Relaxed surfaces of AlSiNb2As2 (P-4m2)

Miller indices refer to the conventional cell with roughly a = 3.6 Å, c = 7.8 Å. A slab's termination, or an adsorbate's site, needn't be the most stable one. Unless it was free, the lattice is the bulk crystal's, which may come from another functional.

A (001) slab with H added as an adsorbate (Al8As16HNb16Si8), relaxed in RPBE with the first 24 atoms held:
49
Lattice="7.1445 0 0 0 7.1445 0 0 0 29.0945" pbc="T T F"
As 0 1.786 6.214
As 3.572 1.786 6.214
As 0 5.358 6.214
As 3.572 5.358 6.214
Nb 1.786 0 7.161
Nb 5.358 0 7.161
Nb 1.786 3.572 7.161
Nb 5.358 3.572 7.161
Al 0 0 9.265
Al 3.572 0 9.265
Si 1.786 1.786 9.271
Si 5.358 1.786 9.271
Al 0 3.572 9.265
Al 3.572 3.572 9.265
Si 1.786 5.358 9.271
Si 5.358 5.358 9.271
Nb 0 1.786 11.369
Nb 3.572 1.786 11.369
Nb 0 5.358 11.369
Nb 3.572 5.358 11.369
As 1.786 0 12.374
As 5.358 0 12.374
As 1.786 3.572 12.374
As 5.358 3.572 12.374
As 0 1.787 14.226
As 3.573 1.787 14.226
As 0 5.358 14.226
As 3.573 5.358 14.226
Nb 1.786 0 15.222
Nb 5.358 0 15.227
Nb 1.786 3.572 15.229
Nb 5.358 3.572 15.227
Al 3.575 0 17.328
Al 7.142 0 17.328
Si 1.786 1.78 17.323
Si 5.358 1.788 17.324
Al 0.004 3.572 17.33
Al 3.568 3.572 17.33
Si 1.786 5.364 17.323
Si 5.358 5.356 17.324
Nb 3.591 1.803 19.432
Nb 7.126 1.803 19.432
Nb 3.591 5.342 19.432
Nb 7.126 5.342 19.432
As 1.786 0 20.398
As 5.358 0 20.356
As 1.786 3.572 20.368
As 5.358 3.572 20.446
H 1.786 0 21.932

A (001) slab with H added as an adsorbate (Al8As16HNb16Si8), relaxed in RPBE with the first 24 atoms held:
49
Lattice="7.1445 0 0 0 7.1445 0 0 0 29.0945" pbc="T T F"
As 0 1.786 6.214
As 3.572 1.786 6.214
As 0 5.358 6.214
As 3.572 5.358 6.214
Nb 1.786 0 7.161
Nb 5.358 0 7.161
Nb 1.786 3.572 7.161
Nb 5.358 3.572 7.161
Al 0 0 9.265
Al 3.572 0 9.265
Si 1.786 1.786 9.271
Si 5.358 1.786 9.271
Al 0 3.572 9.265
Al 3.572 3.572 9.265
Si 1.786 5.358 9.271
Si 5.358 5.358 9.271
Nb 0 1.786 11.369
Nb 3.572 1.786 11.369
Nb 0 5.358 11.369
Nb 3.572 5.358 11.369
As 1.786 0 12.374
As 5.358 0 12.374
As 1.786 3.572 12.374
As 5.358 3.572 12.374
As 3.568 1.794 14.226
As 7.142 1.788 14.225
As 3.568 5.35 14.226
As 7.142 5.357 14.225
Nb 1.798 0 15.219
Nb 5.343 0 15.22
Nb 1.778 3.572 15.238
Nb 5.355 3.572 15.236
Al 0.008 0 17.227
Al 3.57 0 17.342
Si 1.784 1.783 17.341
Si 5.342 1.791 17.319
Al 3.561 3.572 17.349
Al 7.14 3.572 17.342
Si 1.784 5.361 17.341
Si 5.342 5.353 17.319
H 6.491 0 18.904
Nb 3.565 1.776 19.443
Nb 7.121 1.765 19.437
Nb 3.565 5.368 19.443
Nb 7.121 5.379 19.437
As 1.778 3.572 20.383
As 5.359 3.572 20.356
As 1.794 0 20.463
As 5.275 0 20.645

A (001) slab with OH added as an adsorbate (Al8As16HNb16OSi8), relaxed in RPBE with the first 24 atoms held:
50
Lattice="7.1445 0 0 0 7.1445 0 0 0 29.0945" pbc="T T F"
As 0 1.786 6.214
As 3.572 1.786 6.214
As 0 5.358 6.214
As 3.572 5.358 6.214
Nb 1.786 0 7.161
Nb 5.358 0 7.161
Nb 1.786 3.572 7.161
Nb 5.358 3.572 7.161
Al 0 0 9.265
Al 3.572 0 9.265
Si 1.786 1.786 9.271
Si 5.358 1.786 9.271
Al 0 3.572 9.265
Al 3.572 3.572 9.265
Si 1.786 5.358 9.271
Si 5.358 5.358 9.271
Nb 0 1.786 11.369
Nb 3.572 1.786 11.369
Nb 0 5.358 11.369
Nb 3.572 5.358 11.369
As 1.786 0 12.374
As 5.358 0 12.374
As 1.786 3.572 12.374
As 5.358 3.572 12.374
As 0 1.786 14.226
As 3.574 1.787 14.227
As 0 5.359 14.226
As 3.574 5.357 14.227
Nb 1.787 0 15.223
Nb 5.359 0 15.228
Nb 1.786 3.572 15.228
Nb 5.361 3.572 15.23
Al 3.577 0 17.329
Al 7.143 0 17.329
Si 1.787 1.78 17.322
Si 5.36 1.787 17.326
Al 0.007 3.572 17.331
Al 3.568 3.572 17.329
Si 1.787 5.364 17.322
Si 5.36 5.358 17.326
Nb 3.593 1.805 19.429
Nb 7.128 1.801 19.435
Nb 3.593 5.34 19.429
Nb 7.128 5.344 19.435
As 1.79 0 20.336
As 5.355 0 20.377
As 1.788 3.572 20.363
As 5.36 3.572 20.456
O 1.687 0 22.194
H 2.595 0 22.546

A (001) slab with OH added as an adsorbate (Al8As16HNb16OSi8), relaxed in RPBE with the first 24 atoms held:
50
Lattice="7.1445 0 0 0 7.1445 0 0 0 29.0945" pbc="T T F"
As 0 1.786 6.214
As 3.572 1.786 6.214
As 0 5.358 6.214
As 3.572 5.358 6.214
Nb 1.786 0 7.161
Nb 5.358 0 7.161
Nb 1.786 3.572 7.161
Nb 5.358 3.572 7.161
Al 0 0 9.265
Al 3.572 0 9.265
Si 1.786 1.786 9.271
Si 5.358 1.786 9.271
Al 0 3.572 9.265
Al 3.572 3.572 9.265
Si 1.786 5.358 9.271
Si 5.358 5.358 9.271
Nb 0 1.786 11.369
Nb 3.572 1.786 11.369
Nb 0 5.358 11.369
Nb 3.572 5.358 11.369
As 1.786 0 12.374
As 5.358 0 12.374
As 1.786 3.572 12.374
As 5.358 3.572 12.374
As 3.572 1.785 14.226
As 7.144 1.785 14.22
As 3.572 5.36 14.229
As 7.144 5.359 14.222
Nb 1.778 0.003 15.227
Nb 5.364 0.003 15.229
Nb 1.78 3.569 15.226
Nb 5.364 3.568 15.224
Al 3.571 0.017 17.314
Al 7.143 0.008 17.35
Si 1.769 1.787 17.336
Si 5.374 1.787 17.331
Al 0 3.564 17.347
Al 3.572 3.552 17.309
Si 1.787 5.357 17.304
Si 5.356 5.355 17.303
Nb 3.569 5.345 19.367
Nb 3.566 1.794 19.452
Nb 0.001 5.346 19.456
Nb 0.008 1.801 19.562
As 1.835 7.096 20.343
As 5.312 7.107 20.253
As 1.836 3.613 20.393
As 5.304 3.607 20.383
O 7.08 1.665 21.655
H 0.388 2.361 22.165
